Relaxed structures: Fm-3m NdTe(100) on I41md TaP(001)

5 cells of NdTe(100) on 9 of TaP(001), with [031] along [010]; the film is strained by −0.7% and −0.7% in the plane and +0.4% along its normal. The learned potential PET-MAD placed the film on the substrate, for up to three pairs of terminations. DFT then relaxed up to 6 Å on each side of the interface, with the rest of the substrate held and the rest of the film rigid, and the same atoms of each slab alone.

The interface (20 Nd, 45 P, 45 Ta and 20 Te atoms), relaxed in r2SCAN+rVV10:
130
Lattice="9.9531 0 0 0 9.9531 0 0 0 38.4" pbc="T T F"
P 1.663 1.647 6.829
P 4.98 1.647 6.829
P 8.298 1.647 6.829
P 1.663 4.965 6.829
P 4.98 4.965 6.829
P 8.298 4.965 6.829
P 1.663 8.282 6.829
P 4.98 8.282 6.829
P 8.298 8.282 6.829
Ta 0.007 3.305 7.744
Ta 3.325 3.305 7.744
Ta 6.642 3.305 7.744
Ta 0.007 6.622 7.744
Ta 3.325 6.622 7.744
Ta 6.642 6.622 7.744
Ta 0.007 9.94 7.744
Ta 3.325 9.94 7.744
Ta 6.642 9.94 7.744
P 0.003 1.648 9.683
P 3.32 1.648 9.683
P 6.638 1.648 9.683
P 0.003 4.966 9.683
P 3.32 4.966 9.683
P 6.638 4.966 9.683
P 0.003 8.284 9.683
P 3.32 8.284 9.683
P 6.638 8.284 9.683
Ta 1.66 3.307 10.649
Ta 4.978 3.307 10.649
Ta 8.295 3.307 10.649
Ta 1.66 6.625 10.649
Ta 4.978 6.625 10.649
Ta 8.295 6.625 10.649
Ta 1.66 9.943 10.649
Ta 4.978 9.943 10.649
Ta 8.295 9.943 10.649
P 0 0 12.524
P 3.318 0 12.524
P 6.635 0 12.524
P 0 3.318 12.524
P 3.318 3.318 12.524
P 6.635 3.318 12.524
P 0 6.635 12.524
P 3.318 6.635 12.524
P 6.635 6.635 12.524
Ta 1.659 1.659 13.468
Ta 4.977 1.659 13.468
Ta 8.294 1.659 13.468
Ta 1.659 4.977 13.468
Ta 4.977 4.977 13.468
Ta 8.294 4.977 13.468
Ta 1.659 8.294 13.468
Ta 4.977 8.294 13.468
Ta 8.294 8.294 13.468
P 1.674 -0.001 15.354
P 4.975 -0.001 15.363
P 8.278 0.002 15.353
P 1.652 3.32 15.361
P 4.981 3.326 15.356
P 8.295 3.317 15.36
P 1.659 6.632 15.36
P 4.97 6.627 15.355
P 8.297 6.633 15.358
Ta 9.95 1.65 16.29
Ta 3.327 1.672 16.313
Ta 6.618 1.664 16.307
Ta 0 4.978 16.332
Ta 3.297 4.972 16.315
Ta 6.656 4.978 16.309
Ta 0 8.295 16.284
Ta 3.333 8.287 16.31
Ta 6.622 8.279 16.31
P 1.698 1.692 18.212
P 8.27 1.693 18.196
P 4.981 4.994 18.153
P 1.664 8.256 18.184
P 8.261 8.282 18.204
P 4.936 1.644 18.267
P 8.31 4.932 18.272
P 1.637 5.017 18.282
P 5.014 8.297 18.268
Ta 0.002 0.009 18.86
Ta 6.654 0.017 19.072
Ta 6.598 3.3 19.1
Ta 9.936 3.274 19.089
Ta 3.315 3.377 19.087
Ta 6.655 6.589 19.103
Ta 0.003 6.676 19.076
Ta 3.344 6.659 19.119
Ta 3.287 9.926 19.057
Te 4.921 4.896 21.379
Te 2.764 8.682 21.542
Te 7.078 1.119 21.615
Te 1.098 2.745 21.617
Te 8.69 7.055 21.56
Nd 4.122 1.75 21.684
Nd 1.765 5.686 21.714
Nd 5.709 8.102 21.698
Nd 9.889 9.866 21.718
Nd 8.097 4.12 21.758
Nd 4.897 4.868 24.503
Nd 6.875 0.883 24.726
Nd 0.908 2.891 24.734
Nd 8.877 6.843 24.735
Nd 2.912 8.84 24.685
Te 3.889 1.896 24.898
Te 7.855 3.863 24.924
Te 1.932 5.865 24.905
Te 5.896 7.836 24.895
Te 9.871 9.839 24.871
Te 6.881 0.878 27.912
Te 0.909 2.869 27.912
Te 4.89 4.859 27.912
Te 8.872 6.85 27.912
Te 2.9 8.841 27.912
Nd 3.897 1.873 28.107
Nd 7.878 3.864 28.107
Nd 1.906 5.854 28.107
Nd 5.887 7.845 28.107
Nd 9.869 9.836 28.107
Nd 6.884 0.886 31.011
Nd 0.912 2.877 31.011
Nd 4.893 4.867 31.011
Nd 8.874 6.858 31.011
Nd 2.903 8.848 31.011
Te 3.897 1.88 31.483
Te 7.878 3.871 31.483
Te 1.907 5.861 31.483
Te 5.888 7.852 31.483
Te 9.869 9.842 31.483

The strained slab of Fm-3m NdTe(100) alone (20 Nd and 20 Te atoms), relaxed in r2SCAN+rVV10:
40
Lattice="9.9531 0 0 0 9.9531 0 0 0 24" pbc="T T F"
Te 6.906 0.889 6.898
Te 0.934 2.879 6.898
Te 4.915 4.87 6.898
Te 8.897 6.86 6.898
Te 2.925 8.851 6.898
Nd 3.92 1.884 7.501
Nd 7.901 3.874 7.501
Nd 1.93 5.865 7.501
Nd 5.911 7.856 7.501
Nd 9.892 9.846 7.501
Nd 6.906 0.886 10.127
Nd 0.934 2.877 10.127
Nd 4.916 4.868 10.127
Nd 8.897 6.858 10.127
Nd 2.925 8.849 10.127
Te 3.92 1.882 10.57
Te 7.902 3.872 10.57
Te 1.93 5.863 10.57
Te 5.911 7.854 10.57
Te 9.892 9.844 10.57
Te 6.903 0.886 13.536
Te 0.931 2.876 13.536
Te 4.912 4.867 13.536
Te 8.893 6.858 13.536
Te 2.921 8.848 13.536
Nd 3.919 1.881 13.731
Nd 7.9 3.872 13.731
Nd 1.928 5.862 13.731
Nd 5.909 7.853 13.731
Nd 9.89 9.843 13.731
Nd 6.905 0.894 16.635
Nd 0.934 2.884 16.635
Nd 4.915 4.875 16.635
Nd 8.896 6.865 16.635
Nd 2.924 8.856 16.635
Te 3.919 1.888 17.107
Te 7.9 3.878 17.107
Te 1.928 5.869 17.107
Te 5.91 7.86 17.107
Te 9.891 9.85 17.107
